Relaxed structures: Mg4LaZn8

One point defect at a time was put into Mg4LaZn8: Zn-on-Mg antisite (site 1 of 2); Zn vacancy (site 2 of 4). The perfect cell has 26 atoms. Its lattice was held, and the atoms relaxed.

A neutral Zn-on-Mg antisite (site 1 of 2) in Mg4LaZn8 (C2/m), 26-atom cell, relaxed in r2SCAN:
26
Lattice="-4.6785 -4.6884 2.5978 4.6785 -4.6884 2.5978 -4.6785 4.6926 7.8011" pbc="T T T"
La -4.669 -4.688 2.598
Mg -1.406 -4.688 2.598
Mg 1.429 -4.688 2.598
Zn 0.01 -1.995 2.607
Zn -2.013 0.012 2.61
Zn -2.322 -7.033 3.9
Zn -2.339 -2.338 3.908
Mg 0.01 -6.108 5.208
Zn -2.647 -4.693 5.226
Mg -0.005 -3.269 5.209
Zn -4.683 -2.698 5.202
Mg -3.379 0.002 5.199
Zn -2.325 -6.995 6.511
Zn -2.343 -2.373 6.506
Zn -2.339 2.342 6.491
La -4.664 -4.686 7.797
Zn -1.456 -4.686 7.797
Zn -0.005 -1.986 7.795
Mg -4.683 -1.415 7.788
Zn -2.013 -0.008 7.789
Mg -4.668 1.424 7.789
Zn -2.343 -7 9.089
Zn -2.325 -2.377 9.083
Zn -7.001 2.349 9.096
Zn -2.647 -4.68 10.369
Zn -4.669 -2.69 10.39

A neutral Zn-on-Mg antisite (site 1 of 2) in Mg4LaZn8 (C2/m), 26-atom cell, relaxed in PBEsol:
26
Lattice="-4.6493 -4.6587 2.5827 4.6493 -4.6587 2.5827 -4.6493 4.6648 7.7592" pbc="T T T"
La -4.639 -4.659 2.583
Mg -1.403 -4.659 2.583
Mg 1.426 -4.659 2.583
Zn 0.009 -1.961 2.591
Zn -1.983 0.013 2.596
Zn -2.309 -6.988 3.878
Zn -2.324 -2.321 3.886
Mg 0.009 -6.074 5.179
Zn -2.65 -4.661 5.194
Mg -0.004 -3.242 5.181
Zn -4.652 -2.703 5.172
Mg -3.355 0.003 5.171
Zn -2.31 -6.947 6.475
Zn -2.326 -2.359 6.471
Zn -2.324 2.327 6.455
Mg -4.653 -1.41 7.743
Zn -1.983 -0.006 7.746
Mg -4.64 1.421 7.746
La -4.634 -4.656 7.754
Zn -1.458 -4.656 7.754
Zn -0.003 -1.95 7.753
Zn -2.326 -6.952 9.036
Zn -2.31 -2.364 9.032
Zn -6.958 2.336 9.047
Zn -2.65 -4.65 10.313
Zn -4.64 -2.691 10.333

A neutral Zn vacancy (site 2 of 4) in Mg4LaZn8 (C2/m), 26-atom cell, relaxed in r2SCAN:
25
Lattice="-4.6785 -4.6884 2.5978 4.6785 -4.6884 2.5978 -4.6785 4.6926 7.8011" pbc="T T T"
La 0 0 0
Zn 2.339 -2.344 1.299
Mg 1.429 -4.744 2.632
Zn -0.011 -1.978 2.596
Zn -1.973 -0.026 2.59
Zn -2.307 -2.325 3.864
Zn -2.339 2.346 3.901
Mg 0.076 -6.136 5.141
Zn -2.651 -4.672 5.178
Mg 0.009 -3.284 5.193
Zn -4.647 -2.665 5.173
Mg -3.26 0 5.204
La 0 0.002 5.199
Zn -2.31 -7.053 6.486
Zn -2.339 -2.342 6.498
Zn -2.368 2.369 6.51
Mg -1.418 -4.684 7.793
Zn -0.032 -2.019 7.823
Mg -4.687 -1.401 7.803
Zn -2.028 -0.012 7.818
Mg -4.755 1.452 7.856
Zn -2.371 -2.359 9.133
Zn -2.705 -4.658 10.407
Zn -4.668 -2.706 10.401
Mg -6.107 0.059 10.364

A neutral Zn vacancy (site 2 of 4) in Mg4LaZn8 (C2/m), 26-atom cell, relaxed in PBEsol:
25
Lattice="-4.6493 -4.6587 2.5827 4.6493 -4.6587 2.5827 -4.6493 4.6648 7.7592" pbc="T T T"
La 0 0 0
Zn 2.325 -2.329 1.291
Mg 1.43 -4.727 2.625
Zn -0.008 -1.946 2.584
Zn -1.941 -0.025 2.577
Zn -2.29 -2.307 3.842
Zn -2.325 2.332 3.88
Mg 0.088 -6.108 5.101
Zn -2.654 -4.643 5.148
Zn -4.618 -2.667 5.144
Mg 0.009 -3.257 5.166
Mg -3.234 0.002 5.177
La 0 0.003 5.171
Zn -2.292 -7.009 6.446
Zn -2.325 -2.326 6.462
Zn -2.357 2.356 6.478
Mg -1.415 -4.655 7.747
Zn -0.032 -1.985 7.781
Mg -4.658 -1.395 7.759
Zn -1.996 -0.009 7.777
Mg -4.738 1.455 7.823
Zn -2.359 -2.345 9.083
Zn -2.709 -4.627 10.348
Zn -4.641 -2.706 10.341
Mg -6.079 0.075 10.3
